Relaxed crystal structures

Ti3InN (Pm-3m), relaxed in PBEsol:
{"group": "Pm-3m", "cell": {"a": 4.149}, "sites": [["Ti", "3c", 0, 0.5, 0.5], ["In", "1a", 0, 0, 0], ["N", "1b", 0.5, 0.5, 0.5]]}

Tm3InN (Pm-3m), relaxed in r2SCAN:
{"group": "Pm-3m", "cell": {"a": 4.701}, "sites": [["Tm", "3c", 0, 0.5, 0.5], ["In", "1a", 0, 0, 0], ["N", "1b", 0.5, 0.5, 0.5]]}

Ni3InN (Pm-3m), relaxed in r2SCAN:
{"group": "Pm-3m", "cell": {"a": 3.837}, "sites": [["Ni", "3c", 0, 0.5, 0.5], ["In", "1a", 0, 0, 0], ["N", "1b", 0.5, 0.5, 0.5]]}

Ti3GaN (Pm-3m), relaxed in r2SCAN:
{"group": "Pm-3m", "cell": {"a": 4.092}, "sites": [["Ti", "3c", 0, 0.5, 0.5], ["Ga", "1a", 0, 0, 0], ["N", "1b", 0.5, 0.5, 0.5]]}

Tm3GaN (Pm-3m), relaxed in r2SCAN:
{"group": "Pm-3m", "cell": {"a": 4.625}, "sites": [["Tm", "3c", 0, 0.5, 0.5], ["Ga", "1a", 0, 0, 0], ["N", "1b", 0.5, 0.5, 0.5]]}
